Relaxed crystal structures

MgTiGa2 (P4/mmm), relaxed in r2SCAN:
{"group": "P4/mmm", "cell": {"a": 4.088, "c": 3.902}, "sites": [["Mg", "1a", 0, 0, 0], ["Ti", "1c", 0.5, 0.5, 0], ["Ga", "2e", 0, 0.5, 0.5]]}

MgTiGa2 (P4/mmm), relaxed in r2SCAN:
{"group": "P4/mmm", "cell": {"a": 2.883, "c": 8.025}, "sites": [["Ti", "1a", 0, 0, 0], ["Mg", "1b", 0, 0, 0.5], ["Ga", "2h", 0.5, 0.5, 0.2368]]}
